Relaxed structures: Pm-3m Ba3SnO(100) on P42/nmc ZrO2(100)

2 cells of Ba3SnO(100) on 3 of ZrO2(100), with [010] along [001]; the film is strained by −0.8% and −4.3% in the plane and +2.2% along its normal. The learned potential PET-MAD placed the film on the substrate, for up to three pairs of terminations. DFT then relaxed up to 6 Å on each side of the interface, with the rest of the substrate held and the rest of the film rigid, and the same atoms of each slab alone.

The interface (18 Ba, 72 O, 6 Sn and 33 Zr atoms), relaxed in r2SCAN+rVV10:
129
Lattice="0 5.2012 0 -10.7875 0 0 0 0 48" pbc="T T F"
O -8.991 0.977 6.559
O -5.395 0.977 6.559
O -1.799 0.977 6.559
O -8.99 3.428 6.614
O -5.395 3.428 6.614
O -1.799 3.428 6.614
Zr -7.192 2.107 6.898
Zr -3.596 2.107 6.898
Zr 0 2.107 6.898
Zr -8.989 4.759 8.164
Zr -5.393 4.759 8.164
Zr -1.797 4.759 8.164
O -10.786 0.749 8.418
O -7.19 0.749 8.418
O -3.594 0.749 8.418
O -7.193 3.389 8.451
O -3.597 3.389 8.451
O -0.001 3.389 8.451
O -8.992 4.185 10.227
O -5.396 4.185 10.227
O -1.8 4.185 10.227
O -8.989 1.598 10.382
O -5.393 1.598 10.382
O -1.797 1.598 10.382
Zr -10.785 2.546 10.385
Zr -7.189 2.546 10.385
Zr -3.593 2.546 10.385
Zr -8.99 0 12.069
Zr -5.394 0 12.069
Zr -1.798 0 12.069
O -7.192 1.041 12.069
O -3.596 1.041 12.069
O 0 1.041 12.069
O -7.192 3.642 12.069
O -3.596 3.642 12.069
O 0 3.642 12.069
O -8.99 1.559 13.867
O -5.394 1.559 13.867
O -1.798 1.559 13.867
Zr -7.192 2.601 13.867
Zr -3.596 2.601 13.867
Zr 0 2.601 13.867
O -8.99 4.16 13.867
O -5.394 4.16 13.867
O -1.798 4.16 13.867
Zr -8.99 0 15.665
Zr -5.394 0 15.665
Zr -1.798 0 15.665
O -7.192 1.041 15.665
O -3.596 1.041 15.665
O 0 1.041 15.665
O -7.192 3.642 15.665
O -3.596 3.642 15.665
O 0 3.642 15.665
O -8.99 1.559 17.463
O -5.394 1.559 17.463
O -1.798 1.559 17.463
Zr -7.192 2.601 17.463
Zr -3.596 2.601 17.463
Zr 0 2.601 17.463
O -8.99 4.16 17.463
O -5.394 4.16 17.463
O -1.798 4.16 17.463
Zr -8.99 0 19.261
Zr -5.394 0 19.261
Zr -1.798 0 19.261
O -7.192 1.041 19.261
O -3.596 1.041 19.261
O 0 1.041 19.261
O -7.192 3.642 19.261
O -3.596 3.642 19.261
O 0 3.642 19.261
O -5.386 1.59 21
O -1.814 1.583 20.998
Zr -0.007 2.536 20.978
Zr -7.17 2.568 21.016
Zr -3.602 2.582 20.986
O -8.977 1.542 21.054
O -8.967 4.136 21.056
O -5.394 4.192 21.09
O -1.829 4.183 21.064
O -0.032 0.934 22.81
O -0.048 3.581 22.793
O -7.161 0.913 22.907
O -3.597 3.539 22.856
O -7.142 3.56 22.893
Zr -8.978 5.003 22.947
O -3.596 0.894 22.951
Zr -1.793 4.961 23.029
Zr -5.405 4.942 23.092
Zr -10.781 2.343 24.399
Zr -3.594 2.322 24.504
O -9.037 1.166 24.634
Zr -7.218 2.319 24.572
O -9.048 3.723 24.581
O -1.819 3.714 24.706
O -5.39 1.163 24.821
O -1.748 1.163 24.778
O -5.291 3.724 24.786
Ba -3.473 4.937 26.522
O -7.573 2.442 26.556
O -3.471 2.37 26.663
Ba -8.691 4.918 26.795
Ba -1.179 2.257 27.772
Ba -5.685 2.307 27.91
Sn -0.656 4.884 30.226
Ba -8.764 2.309 30.289
Sn -6.053 4.904 30.314
Ba -3.375 2.317 30.503
O -8.725 2.3 33.09
Ba -6.028 2.3 33.09
O -3.331 2.3 33.09
Ba -0.634 2.3 33.09
Ba -8.725 4.9 33.09
Ba -3.331 4.9 33.09
Ba -8.725 2.3 35.868
Ba -3.331 2.3 35.868
Sn -6.028 4.9 35.868
Sn -0.634 4.9 35.868
Ba -6.029 2.308 38.644
Ba -0.635 2.308 38.644
Ba -8.724 4.906 38.65
Ba -3.331 4.906 38.65
O -8.734 2.306 38.779
O -3.34 2.306 38.779
Sn -6.032 4.907 41.175
Sn -0.638 4.907 41.175
Ba -8.731 2.305 41.656
Ba -3.337 2.305 41.656

The strained slab of Pm-3m Ba3SnO(100) alone (18 Ba, 6 O and 6 Sn atoms), relaxed in r2SCAN+rVV10:
30
Lattice="0 5.2012 0 -10.7875 0 0 0 0 28" pbc="T T F"
Ba -8.608 4.977 6.633
Ba -3.214 4.977 6.634
O -8.608 2.376 7.173
O -3.214 2.376 7.173
Ba -5.911 2.376 7.268
Ba -0.517 2.376 7.268
Ba -8.608 2.376 9.787
Ba -3.214 2.376 9.787
Sn -5.91 4.977 9.757
Sn -0.517 4.977 9.757
O -8.607 2.377 12.577
Ba -5.91 2.377 12.577
O -3.213 2.377 12.577
Ba -0.516 2.377 12.577
Ba -8.607 4.977 12.577
Ba -3.213 4.977 12.577
Ba -8.607 2.377 15.355
Ba -3.213 2.377 15.355
Sn -5.91 4.977 15.355
Sn -0.516 4.977 15.355
Ba -5.911 2.385 18.132
Ba -0.517 2.385 18.132
Ba -8.606 4.983 18.137
Ba -3.213 4.983 18.137
O -8.616 2.383 18.267
O -3.222 2.383 18.267
Sn -5.914 4.984 20.662
Sn -0.52 4.984 20.662
Ba -8.613 2.382 21.144
Ba -3.219 2.382 21.144

The interface (18 Ba, 72 O, 6 Sn and 33 Zr atoms), relaxed in r2SCAN+rVV10:
129
Lattice="0 5.2012 0 -10.7875 0 0 0 0 48" pbc="T T F"
O -8.991 0.977 6.588
O -5.395 0.977 6.588
O -1.799 0.977 6.588
O -8.99 3.428 6.643
O -5.395 3.428 6.643
O -1.799 3.428 6.643
Zr -7.192 2.107 6.927
Zr -3.596 2.107 6.927
Zr 0 2.107 6.927
Zr -8.989 4.759 8.193
Zr -5.393 4.759 8.193
Zr -1.797 4.759 8.193
O -10.786 0.749 8.447
O -7.19 0.749 8.447
O -3.594 0.749 8.447
O -7.193 3.389 8.48
O -3.597 3.389 8.48
O -0.001 3.389 8.48
O -8.992 4.185 10.257
O -5.396 4.185 10.257
O -1.8 4.185 10.257
O -8.989 1.598 10.411
O -5.393 1.598 10.411
O -1.797 1.598 10.411
Zr -10.785 2.546 10.414
Zr -7.189 2.546 10.414
Zr -3.593 2.546 10.414
Zr -8.99 0 12.099
Zr -5.394 0 12.099
Zr -1.798 0 12.099
O -7.192 1.041 12.099
O -3.596 1.041 12.099
O 0 1.041 12.099
O -7.192 3.642 12.099
O -3.596 3.642 12.099
O 0 3.642 12.099
O -8.99 1.559 13.897
O -5.394 1.559 13.897
O -1.798 1.559 13.897
Zr -7.192 2.601 13.897
Zr -3.596 2.601 13.897
Zr 0 2.601 13.897
O -8.99 4.16 13.897
O -5.394 4.16 13.897
O -1.798 4.16 13.897
Zr -8.99 0 15.695
Zr -5.394 0 15.695
Zr -1.798 0 15.695
O -7.192 1.041 15.695
O -3.596 1.041 15.695
O 0 1.041 15.695
O -7.192 3.642 15.695
O -3.596 3.642 15.695
O 0 3.642 15.695
O -8.99 1.559 17.493
O -5.394 1.559 17.493
O -1.798 1.559 17.493
Zr -7.192 2.601 17.493
Zr -3.596 2.601 17.493
Zr 0 2.601 17.493
O -8.99 4.16 17.493
O -5.394 4.16 17.493
O -1.798 4.16 17.493
Zr -8.99 0 19.291
Zr -5.394 0 19.291
Zr -1.798 0 19.291
O -7.192 1.041 19.291
O -3.596 1.041 19.291
O 0 1.041 19.291
O -7.192 3.642 19.291
O -3.596 3.642 19.291
O 0 3.642 19.291
O -5.375 1.595 21.041
O -1.816 1.595 21.04
Zr -7.184 2.548 21.009
Zr -0.007 2.548 21.01
O -8.99 1.553 21.056
Zr -3.596 2.605 21.051
O -8.99 4.148 21.067
O -5.342 4.198 21.119
O -1.849 4.198 21.12
O -7.172 3.584 22.825
O -0.02 3.583 22.828
O -7.166 0.951 22.867
O -0.025 0.95 22.869
O -3.594 0.932 23.018
O -3.597 3.554 22.981
Zr -8.989 5.006 22.987
Zr -5.383 4.993 23.087
Zr -1.808 4.992 23.087
Zr -10.707 2.376 24.446
Zr -7.268 2.377 24.444
O -8.988 1.204 24.614
Zr -3.59 2.341 24.648
O -8.989 3.731 24.589
O -5.452 1.244 24.779
O -1.737 1.241 24.782
O -5.504 3.768 24.754
O -1.694 3.765 24.754
Ba -6 5.026 26.932
Ba -1.193 5.024 26.936
Sn -8.995 2.424 27.592
Sn -3.599 2.429 27.808
Ba -6.337 2.42 30.072
Ba -0.865 2.42 30.076
Ba -8.993 5.021 30.238
Ba -3.599 5.022 30.311
O -6.308 5.02 30.425
O -0.888 5.02 30.425
Sn -8.991 2.419 33.03
Sn -3.597 2.419 33.03
Ba -6.294 5.02 33.03
Ba -0.9 5.02 33.03
Ba -6.294 2.419 35.807
Ba -0.9 2.419 35.807
Ba -8.991 5.02 35.807
O -6.294 5.02 35.807
Ba -3.597 5.02 35.807
O -0.9 5.02 35.807
Ba -6.293 5.013 38.587
Ba -0.899 5.013 38.587
Sn -8.994 2.416 38.73
Sn -3.6 2.416 38.73
Ba -8.993 5.018 41.246
O -6.298 5.01 41.159
Ba -3.599 5.018 41.246
O -0.905 5.01 41.159
Ba -6.298 2.416 41.529
Ba -0.904 2.416 41.529

The strained slab of Pm-3m Ba3SnO(100) alone (18 Ba, 6 O and 6 Sn atoms), relaxed in r2SCAN+rVV10:
30
Lattice="0 5.2012 0 -10.7875 0 0 0 0 28" pbc="T T F"
Ba -6.292 5.002 6.905
Ba -0.899 5.001 6.908
Sn -8.988 2.401 7.435
Sn -3.596 2.401 7.435
Ba -6.292 2.401 9.84
Ba -0.898 2.401 9.842
O -6.292 5.002 9.813
O -0.899 5.001 9.809
Ba -8.988 5.001 9.865
Ba -3.595 5.001 9.865
Sn -8.988 2.399 12.648
Sn -3.594 2.399 12.648
Ba -6.291 5 12.648
Ba -0.897 5 12.648
Ba -6.291 2.399 15.426
Ba -0.897 2.399 15.426
Ba -8.988 5 15.426
O -6.291 5 15.426
Ba -3.594 5 15.426
O -0.897 5 15.426
Ba -6.29 4.993 18.206
Ba -0.896 4.993 18.206
Sn -8.991 2.396 18.349
Sn -3.597 2.396 18.349
O -6.295 4.99 20.778
O -0.902 4.99 20.778
Ba -8.99 4.998 20.864
Ba -3.596 4.998 20.864
Ba -6.295 2.396 21.148
Ba -0.901 2.396 21.148
